Relaxed structures: P63/mmc Ho(10-10) on Fm-3m LiCl(100)

2 cells of Ho(10-10) on 3 of LiCl(100), with [1-210] along [011]; the film is strained by +0.0% and −2.8% in the plane and +0.9% along its normal. The learned potential PET-MAD placed the film on the substrate, for up to three pairs of terminations. DFT then relaxed up to 6 Å on each side of the interface, with the rest of the substrate held and the rest of the film rigid, and the same atoms of each slab alone.

The interface (Cl24Ho16Li24), relaxed in r2SCAN+rVV10:
64
Lattice="3.5939 0 0 0 10.7818 0 0 0 44.8" pbc="T T F"
Cl 0.003 3.591 6.703
Cl 0.003 7.185 6.703
Cl 0.003 10.779 6.703
Li 1.8 1.8 6.879
Li 1.8 5.394 6.879
Li 1.8 8.988 6.879
Li 0.009 0.006 9.244
Li 0.009 3.6 9.244
Li 0.009 7.194 9.244
Cl 1.797 1.794 9.31
Cl 1.797 5.388 9.31
Cl 1.797 8.982 9.31
Cl 0 0 11.829
Li 1.797 1.797 11.829
Cl 0 3.594 11.829
Li 1.797 5.391 11.829
Cl 0 7.188 11.829
Li 1.797 8.985 11.829
Li 0 0 14.37
Cl 1.797 1.797 14.37
Li 0 3.594 14.37
Cl 1.797 5.391 14.37
Li 0 7.188 14.37
Cl 1.797 8.985 14.37
Cl 0 0 16.911
Li 1.797 1.797 16.911
Cl 0 3.594 16.911
Li 1.797 5.391 16.911
Cl 0 7.188 16.911
Li 1.797 8.985 16.911
Li 0 0 19.453
Cl 1.797 1.797 19.453
Li 0 3.594 19.453
Cl 1.797 5.391 19.453
Li 0 7.188 19.453
Cl 1.797 8.985 19.453
Li 1.797 1.8 21.954
Cl 0.001 3.631 21.979
Li 1.798 5.453 21.983
Li 1.798 8.927 21.982
Cl 0.001 10.749 21.979
Cl 0.001 7.19 22.062
Li 0.001 0.143 24.413
Cl 1.798 1.8 24.421
Li 0.001 3.459 24.415
Cl 1.798 5.295 24.706
Cl 1.799 9.089 24.705
Li 0 7.194 25.288
Ho 1.8 4.748 27.416
Ho 1.8 9.643 27.414
Ho 0.004 1.805 28.482
Ho 0.003 7.196 28.804
Ho 0.003 4.456 30.473
Ho 0.003 9.937 30.471
Ho 1.8 1.805 31.52
Ho 1.8 7.197 31.653
Ho 1.801 4.501 33.672
Ho 1.801 9.892 33.672
Ho 0.004 1.806 34.775
Ho 0.004 7.197 34.775
Ho 3.589 4.499 36.754
Ho 3.589 9.89 36.754
Ho 1.794 1.807 37.913
Ho 1.794 7.198 37.913

The strained slab of P63/mmc Ho(10-10) alone (Ho16), relaxed in r2SCAN+rVV10:
16
Lattice="3.5939 0 0 0 10.7818 0 0 0 24" pbc="T T F"
Ho 1.799 4.505 6.871
Ho 1.799 9.895 6.871
Ho 0.001 1.809 8.018
Ho 0.001 7.2 8.019
Ho 0.003 4.505 9.857
Ho 0.002 9.896 9.857
Ho 1.799 1.81 10.984
Ho 1.798 7.2 10.985
Ho 1.805 4.506 13.087
Ho 1.805 9.897 13.087
Ho 0.007 1.811 14.19
Ho 0.007 7.202 14.19
Ho 3.593 4.504 16.169
Ho 3.593 9.895 16.169
Ho 1.798 1.812 17.329
Ho 1.798 7.203 17.329
